Relaxed structures from a DFT study of Ru(PhEt) adsorbed on Ru(10-15)

They can include metastable forms and reference structures, such as a clean host or a free molecule. Learned potentials proposed many of the starting structures, and made any amorphous part.

A slab (C8H10Ru81), relaxed in rev-vdW-DF2 with the first 40 atoms held:
99
Lattice="12.5651 0 0 -1.1695 10.7792 0 0 0 25" pbc="T T F"
Ru 6.883 0.747 6
Ru 6.591 3.442 6
Ru 6.299 6.136 6
Ru 6.006 8.831 6
Ru 0.308 0.034 6.134
Ru 0.016 2.728 6.134
Ru -0.276 5.423 6.134
Ru -0.569 8.118 6.134
Ru 4.544 1.856 6.803
Ru 4.252 4.551 6.803
Ru 3.96 7.246 6.803
Ru 3.667 9.941 6.803
Ru 10.535 1.143 6.937
Ru 10.242 3.838 6.937
Ru 9.95 6.533 6.937
Ru 9.657 9.227 6.937
Ru 2.498 0.271 7.607
Ru 2.205 2.966 7.607
Ru 1.913 5.661 7.607
Ru 1.621 8.355 7.607
Ru 8.196 2.252 7.741
Ru 7.903 4.947 7.741
Ru 7.611 7.642 7.741
Ru 7.318 10.337 7.741
Ru 0.159 1.381 8.411
Ru -0.134 4.075 8.411
Ru -0.426 6.77 8.411
Ru -0.718 9.465 8.411
Ru 6.149 0.667 8.544
Ru 5.857 3.362 8.544
Ru 5.564 6.057 8.544
Ru 5.272 8.752 8.544
Ru 10.385 2.49 9.214
Ru 10.092 5.185 9.214
Ru 9.8 7.88 9.214
Ru 9.508 10.574 9.214
Ru 3.81 1.777 9.348
Ru 3.518 4.471 9.348
Ru 3.225 7.166 9.348
Ru 2.933 9.861 9.348
Ru 8.341 0.913 10.01
Ru 8.054 3.601 10.007
Ru 7.759 6.291 10.008
Ru 7.46 8.988 10.011
Ru 1.764 0.188 10.127
Ru 1.48 2.885 10.118
Ru 1.189 5.582 10.117
Ru 0.886 8.277 10.127
Ru 5.999 2.02 10.8
Ru 5.707 4.704 10.802
Ru 5.415 7.406 10.79
Ru 5.122 10.096 10.791
Ru 11.977 1.294 10.946
Ru 11.673 3.995 10.942
Ru 11.103 9.39 10.921
Ru 11.39 6.697 10.951
Ru 3.633 3.121 11.646
Ru 3.347 5.814 11.644
Ru 3.048 8.51 11.642
Ru 3.924 0.424 11.65
Ru 9.625 2.407 11.737
Ru 9.335 5.105 11.731
Ru 9.062 7.712 11.721
Ru 8.749 10.58 11.711
Ru 1.599 1.562 12.323
Ru 1.278 4.227 12.323
Ru 1.024 6.895 12.321
Ru 0.708 9.616 12.322
Ru 7.543 0.829 12.484
Ru 7.258 3.515 12.474
Ru 6.957 6.201 12.481
Ru 6.657 8.904 12.562
Ru 11.9 2.676 13.088
Ru 11.618 5.33 13.089
Ru 5.311 1.944 13.234
Ru 5.021 4.628 13.237
Ru 4.734 7.332 13.237
Ru 11.272 8.027 13.165
Ru 4.437 10.026 13.236
Ru 10.967 10.739 13.159
Ru 8.798 9.171 13.766
H 9.021 5.724 14.823
C -0.359 8.862 15.091
C -0.669 10.283 15.135
H 0.689 8.561 15.16
H 1.321 0.208 15.285
C 11.196 7.895 15.381
C 10.554 10.686 15.41
H 11.522 0.944 15.688
H 11.506 6.883 15.653
C 9.846 8.306 15.694
C 9.542 9.699 15.736
C 9.047 5.858 15.917
H 7.839 7.648 16.044
H 8.236 5.249 16.341
H 9.996 5.443 16.29
C 8.864 7.323 16.299
H 8.639 10.032 16.261
H 8.941 7.429 17.4

A slab (C8H10Ru81), relaxed in rev-vdW-DF2 with the first 40 atoms held:
99
Lattice="12.5651 0 0 -1.1695 10.7792 0 0 0 25" pbc="T T F"
Ru 6.883 0.747 6
Ru 6.591 3.442 6
Ru 6.299 6.136 6
Ru 6.006 8.831 6
Ru 0.308 0.034 6.134
Ru 0.016 2.728 6.134
Ru -0.276 5.423 6.134
Ru -0.569 8.118 6.134
Ru 4.544 1.856 6.803
Ru 4.252 4.551 6.803
Ru 3.96 7.246 6.803
Ru 3.667 9.941 6.803
Ru 10.535 1.143 6.937
Ru 10.242 3.838 6.937
Ru 9.95 6.533 6.937
Ru 9.657 9.227 6.937
Ru 2.498 0.271 7.607
Ru 2.205 2.966 7.607
Ru 1.913 5.661 7.607
Ru 1.621 8.355 7.607
Ru 8.196 2.252 7.741
Ru 7.903 4.947 7.741
Ru 7.611 7.642 7.741
Ru 7.318 10.337 7.741
Ru 0.159 1.381 8.411
Ru -0.134 4.075 8.411
Ru -0.426 6.77 8.411
Ru -0.718 9.465 8.411
Ru 6.149 0.667 8.544
Ru 5.857 3.362 8.544
Ru 5.564 6.057 8.544
Ru 5.272 8.752 8.544
Ru 10.385 2.49 9.214
Ru 10.092 5.185 9.214
Ru 9.8 7.88 9.214
Ru 9.508 10.574 9.214
Ru 3.81 1.777 9.348
Ru 3.518 4.471 9.348
Ru 3.225 7.166 9.348
Ru 2.933 9.861 9.348
Ru 8.345 0.903 10.004
Ru 8.051 3.595 10.009
Ru 7.752 6.294 10.011
Ru 7.464 8.998 10.009
Ru 1.773 0.193 10.118
Ru 1.481 2.888 10.117
Ru 1.178 5.584 10.133
Ru 0.888 8.271 10.129
Ru 6 2.01 10.8
Ru 5.713 4.713 10.791
Ru 5.418 7.401 10.791
Ru 5.123 10.106 10.799
Ru 11.971 1.304 10.942
Ru 11.411 6.694 10.922
Ru 11.096 9.373 10.945
Ru 11.686 3.999 10.953
Ru 3.929 0.427 11.641
Ru 3.643 3.119 11.644
Ru 3.337 5.815 11.645
Ru 9.62 2.4 11.72
Ru 9.347 5.015 11.716
Ru 9.034 7.887 11.718
Ru 3.047 8.511 11.652
Ru 8.745 10.499 11.732
Ru 1.567 1.533 12.325
Ru 1.317 4.193 12.324
Ru 1.032 6.926 12.345
Ru 0.723 9.664 12.318
Ru 7.553 0.823 12.473
Ru 7.251 3.503 12.486
Ru 6.663 8.918 12.483
Ru 6.959 6.208 12.566
Ru 11.908 2.636 13.112
Ru 11.542 5.33 13.146
Ru 11.035 10.75 13.078
Ru 5.317 1.935 13.236
Ru 5.025 4.641 13.235
Ru 4.734 7.33 13.236
Ru 11.24 8.058 13.152
Ru 4.433 10.026 13.233
Ru 9.142 6.443 13.748
H 10.369 2.587 14.534
H 1.3 6.96 14.844
C 0.208 6.851 14.925
C -0.315 5.536 15.186
C -0.574 8.026 15.182
H 11.996 2.773 15.422
H 0.399 4.738 15.403
C 10.59 7.863 15.44
H -0.068 8.969 15.395
C 10.887 2.78 15.516
C 10.857 5.372 15.495
C 10.026 6.549 15.676
H 10.014 8.732 15.763
H 10.629 1.91 16.137
H 9.253 4.068 16.053
C 10.354 4.081 16.108
H 9.155 6.467 16.339
H 10.61 4.115 17.185

A slab (C8H10Ru81), relaxed in rev-vdW-DF2 with the first 40 atoms held:
99
Lattice="12.5651 0 0 -1.1695 10.7792 0 0 0 25" pbc="T T F"
Ru 6.883 0.747 6
Ru 6.591 3.442 6
Ru 6.299 6.136 6
Ru 6.006 8.831 6
Ru 0.308 0.034 6.134
Ru 0.016 2.728 6.134
Ru -0.276 5.423 6.134
Ru -0.569 8.118 6.134
Ru 4.544 1.856 6.803
Ru 4.252 4.551 6.803
Ru 3.96 7.246 6.803
Ru 3.667 9.941 6.803
Ru 10.535 1.143 6.937
Ru 10.242 3.838 6.937
Ru 9.95 6.533 6.937
Ru 9.657 9.227 6.937
Ru 2.498 0.271 7.607
Ru 2.205 2.966 7.607
Ru 1.913 5.661 7.607
Ru 1.621 8.355 7.607
Ru 8.196 2.252 7.741
Ru 7.903 4.947 7.741
Ru 7.611 7.642 7.741
Ru 7.318 10.337 7.741
Ru 0.159 1.381 8.411
Ru -0.134 4.075 8.411
Ru -0.426 6.77 8.411
Ru -0.718 9.465 8.411
Ru 6.149 0.667 8.544
Ru 5.857 3.362 8.544
Ru 5.564 6.057 8.544
Ru 5.272 8.752 8.544
Ru 10.385 2.49 9.214
Ru 10.092 5.185 9.214
Ru 9.8 7.88 9.214
Ru 9.508 10.574 9.214
Ru 3.81 1.777 9.348
Ru 3.518 4.471 9.348
Ru 3.225 7.166 9.348
Ru 2.933 9.861 9.348
Ru 8.341 0.913 10.009
Ru 8.053 3.598 10.004
Ru 7.759 6.29 10.009
Ru 7.459 8.989 10.011
Ru 1.765 0.186 10.129
Ru 1.48 2.888 10.119
Ru 1.189 5.582 10.117
Ru 0.886 8.278 10.133
Ru 6 2.022 10.799
Ru 5.708 4.705 10.8
Ru 5.421 7.408 10.791
Ru 5.126 10.096 10.791
Ru 11.973 1.289 10.945
Ru 11.678 3.998 10.942
Ru 11.118 9.389 10.922
Ru 11.393 6.694 10.954
Ru 3.637 3.122 11.641
Ru 3.35 5.814 11.644
Ru 3.045 8.51 11.645
Ru 3.923 0.426 11.652
Ru 9.622 2.414 11.732
Ru 9.327 5.094 11.719
Ru 9.055 7.71 11.716
Ru 8.74 10.582 11.717
Ru 1.599 1.578 12.318
Ru 1.274 4.227 12.325
Ru 1.025 6.888 12.324
Ru 0.739 9.62 12.345
Ru 7.54 0.833 12.483
Ru 7.261 3.518 12.473
Ru 6.958 6.197 12.486
Ru 6.666 8.902 12.565
Ru 11.911 2.665 13.079
Ru 11.615 5.33 13.112
Ru 11.249 8.025 13.148
Ru 5.309 1.942 13.233
Ru 5.024 4.63 13.236
Ru 4.733 7.336 13.235
Ru 4.441 10.024 13.236
Ru 10.945 10.751 13.151
Ru 8.847 9.137 13.747
H 10.053 5.283 14.514
C -0.094 9.521 14.932
H 0.998 9.624 14.852
C -0.626 8.211 15.195
C -0.87 10.702 15.181
H 0.812 0.862 15.395
H 11.667 5.448 15.428
H 0.081 7.408 15.414
C 10.293 10.55 15.441
C 10.557 5.465 15.506
C 10.543 8.057 15.497
C 9.721 9.24 15.678
H 10.892 0.643 15.764
H 8.926 6.76 16.034
H 10.282 4.593 16.116
C 10.027 6.766 16.099
H 8.847 9.162 16.338
H 10.273 6.794 17.179

A slab (C8H10Ru81), relaxed in rev-vdW-DF2 with the first 40 atoms held:
99
Lattice="12.5651 0 0 -1.1695 10.7792 0 0 0 25" pbc="T T F"
Ru 6.883 0.747 6
Ru 6.591 3.442 6
Ru 6.299 6.136 6
Ru 6.006 8.831 6
Ru 0.308 0.034 6.134
Ru 0.016 2.728 6.134
Ru -0.276 5.423 6.134
Ru -0.569 8.118 6.134
Ru 4.544 1.856 6.803
Ru 4.252 4.551 6.803
Ru 3.96 7.246 6.803
Ru 3.667 9.941 6.803
Ru 10.535 1.143 6.937
Ru 10.242 3.838 6.937
Ru 9.95 6.533 6.937
Ru 9.657 9.227 6.937
Ru 2.498 0.271 7.607
Ru 2.205 2.966 7.607
Ru 1.913 5.661 7.607
Ru 1.621 8.355 7.607
Ru 8.196 2.252 7.741
Ru 7.903 4.947 7.741
Ru 7.611 7.642 7.741
Ru 7.318 10.337 7.741
Ru 0.159 1.381 8.411
Ru -0.134 4.075 8.411
Ru -0.426 6.77 8.411
Ru -0.718 9.465 8.411
Ru 6.149 0.667 8.544
Ru 5.857 3.362 8.544
Ru 5.564 6.057 8.544
Ru 5.272 8.752 8.544
Ru 10.385 2.49 9.214
Ru 10.092 5.185 9.214
Ru 9.8 7.88 9.214
Ru 9.508 10.574 9.214
Ru 3.81 1.777 9.348
Ru 3.518 4.471 9.348
Ru 3.225 7.166 9.348
Ru 2.933 9.861 9.348
Ru 8.341 0.914 10.009
Ru 8.054 3.6 10.005
Ru 7.759 6.288 10.008
Ru 7.458 8.988 10.009
Ru 1.764 0.185 10.13
Ru 1.48 2.886 10.118
Ru 1.19 5.58 10.116
Ru 0.886 8.279 10.132
Ru 5.999 2.02 10.799
Ru 5.708 4.704 10.801
Ru 5.418 7.406 10.79
Ru 5.124 10.096 10.792
Ru 11.973 1.294 10.943
Ru 11.673 3.995 10.943
Ru 11.113 9.388 10.922
Ru 11.386 6.703 10.951
Ru 3.634 3.121 11.645
Ru 3.351 5.812 11.643
Ru 3.051 8.509 11.644
Ru 3.92 0.423 11.652
Ru 9.621 2.412 11.738
Ru 9.334 5.099 11.733
Ru 9.059 7.708 11.717
Ru 8.742 10.582 11.708
Ru 1.595 1.567 12.323
Ru 1.279 4.219 12.318
Ru 1.028 6.889 12.314
Ru 0.722 9.615 12.337
Ru 7.541 0.83 12.483
Ru 7.26 3.515 12.474
Ru 6.96 6.196 12.482
Ru 6.661 8.906 12.565
Ru 11.904 2.671 13.086
Ru 11.624 5.323 13.09
Ru 10.951 10.743 13.15
Ru 5.309 1.942 13.233
Ru 5.022 4.629 13.236
Ru 4.738 7.333 13.236
Ru 11.253 8.015 13.187
Ru 4.438 10.024 13.236
Ru 8.826 9.156 13.741
H 1.721 6.824 14.775
C -0.132 9.103 14.993
H 0.962 9.054 14.967
C -0.728 10.421 15.13
H 1.111 0.483 15.318
H -0.595 5.752 15.268
C -0.859 7.91 15.307
C 10.445 10.53 15.442
C 10.274 8.053 15.452
H 9.716 7.159 15.741
C 9.655 9.34 15.678
H 11.219 0.708 15.786
C -0.196 6.646 15.822
C 1.325 6.629 15.79
H 1.704 5.642 16.088
H 8.767 9.401 16.317
H 1.75 7.383 16.47
H -0.545 6.481 16.859
